Relaxed structures from a DFT study of TiI4 adsorbed on β-Si3N4(0001) with 6.0 NH2 and 6.0 NH per nm²

They can include metastable forms and reference structures, such as a clean host or a free molecule. Learned potentials proposed many of the starting structures, and made any amorphous part.

A slab (H45I4N69Si45Ti), relaxed in r2SCAN+rVV10 with the first 60 atoms held:
164
Lattice="13.1581 0 0 -6.5791 11.3953 0 0 0 30" pbc="T T F"
H 10.907 0.976 5
H 6.859 1.361 5
H 1.971 1.461 5
H 4.328 4.775 5
H 0.28 5.159 5
H 8.55 5.26 5
H -2.251 8.573 5
H 6.859 8.957 5
H 1.971 9.058 5
H 4.546 1.866 5.36
H -0.657 2.727 5.36
H 9.268 3.005 5.359
H -2.033 5.664 5.36
H 5.922 6.525 5.36
H 2.689 6.803 5.359
H 4.546 9.463 5.36
H -0.657 10.323 5.36
H -3.89 10.602 5.359
N 8.772 0 6.197
Si 10.487 0.212 6.197
Si 7.731 1.379 6.197
Si 1.52 2.207 6.197
N -0.203 2.392 6.197
N 4.609 2.426 6.197
N 8.752 2.779 6.197
N 2.193 3.798 6.197
Si 3.908 4.011 6.197
Si 1.152 5.177 6.197
Si 8.099 6.006 6.197
N -1.97 6.225 6.197
N 6.376 6.191 6.197
N 2.173 6.577 6.197
N -4.386 7.597 6.197
Si -2.672 7.809 6.197
Si 7.731 8.975 6.197
Si 1.52 9.804 6.197
N -0.203 9.989 6.197
N 4.609 10.023 6.197
N -4.406 10.375 6.197
N 4.386 0 7.649
N 10.985 1.02 7.649
N 1.97 1.372 7.649
N 6.782 1.406 7.649
Si 5.059 1.591 7.649
Si -1.152 2.42 7.649
Si 9.251 3.586 7.649
N -2.193 3.799 7.649
N 4.406 4.818 7.649
N 0.203 5.205 7.649
N 8.549 5.171 7.649
Si -1.52 5.389 7.649
Si 5.427 6.218 7.649
Si 2.672 7.384 7.649
N 4.386 7.597 7.649
N -2.173 8.617 7.649
N 1.97 8.969 7.649
N 6.782 9.003 7.649
Si 5.059 9.188 7.649
Si -1.152 10.017 7.649
Si -3.908 11.183 7.649
Si 10.491 0.201 9.101
Si 7.739 1.389 9.101
Si 1.502 2.209 9.101
N -0.221 2.393 9.093
N 4.623 2.418 9.103
N 8.758 2.791 9.092
N 2.195 3.798 9.128
Si 3.913 3.999 9.1
Si 1.156 5.185 9.102
Si 8.086 6.005 9.101
N -1.96 6.212 9.093
N 6.358 6.184 9.098
N 2.19 6.583 9.102
N -4.386 7.595 9.123
Si -2.665 7.797 9.101
Si 7.743 8.987 9.099
Si 1.507 9.803 9.106
N -0.219 9.988 9.095
N 4.617 10.011 9.095
N -4.397 10.392 9.094
N 2.192 11.393 9.125
Si 5.085 9.185 10.55
N 4.386 0.012 10.648
N 10.992 0.998 10.553
N 1.947 1.384 10.555
N 6.801 1.421 10.558
Si 5.086 1.592 10.566
Si -1.173 2.411 10.551
Si 9.241 3.6 10.555
N 10.957 3.801 10.639
N 4.405 4.801 10.571
N 0.214 5.196 10.552
N 8.516 5.17 10.556
Si -1.504 5.384 10.555
Si 5.416 6.211 10.556
Si 2.672 7.4 10.561
N 4.394 7.6 10.64
N -2.175 8.604 10.552
N 1.956 8.974 10.565
N 6.802 9.008 10.551
Si -1.172 10.008 10.552
Si -3.912 11.209 10.553
N -0.177 2.425 11.932
N 8.754 2.723 11.935
N -2.018 6.256 11.93
N 2.188 6.515 11.947
N -0.172 10.013 11.934
N 4.579 10.049 11.934
N -4.401 10.328 11.925
Si 10.488 0.225 12.023
Si 7.738 1.355 12.019
Si 1.509 2.196 12.025
N 4.58 2.459 11.969
Si 3.858 3.991 12
Si 1.129 5.17 12.03
Si 8.124 6.001 12.023
N 6.406 6.22 11.968
Si -2.686 7.827 12.018
Si 7.737 8.97 12.013
Si 1.517 9.819 12.021
N 2.175 3.795 12.181
N 8.766 7.593 12.162
N 2.21 11.387 12.152
H 9.501 2.701 12.629
H -0.524 3.08 12.631
H -2.427 5.626 12.621
H 6.135 6.999 12.577
H -3.664 10.308 12.629
H -0.503 10.697 12.616
H 4.18 1.819 12.656
H 4.345 9.412 12.688
H 2.238 7.128 12.762
H 5.385 5.226 13.202
H 3.89 5.814 13.328
N 10.914 1.107 13.437
N 6.757 1.241 13.419
N 2.042 1.359 13.416
N 0.143 5.127 13.428
N 8.696 5.173 13.418
N -2.273 8.73 13.426
N 6.756 8.9 13.42
N 4.412 4.934 13.455
N 1.912 8.955 13.463
H 1.736 0.412 13.573
H 11.883 1.316 13.62
H 6.1 1.973 13.639
H 8.372 4.229 13.571
H -0.552 5.845 13.561
H -1.311 8.986 13.586
H 6.143 9.665 13.654
H 1.191 8.414 13.92
H 7.164 8.495 14.249
H 2.49 9.393 14.163
H 7.22 0.923 14.258
H 10.414 0.87 14.282
H 2.101 1.887 14.276
H 0.607 4.883 14.293
H 8.617 5.705 14.276
H -2.736 8.453 14.28
Ti 4.387 4.827 15.559
I 4.356 7.536 15.649
I 4.426 2.192 15.84
I 2.014 4.853 16.739
I 6.794 4.918 16.652
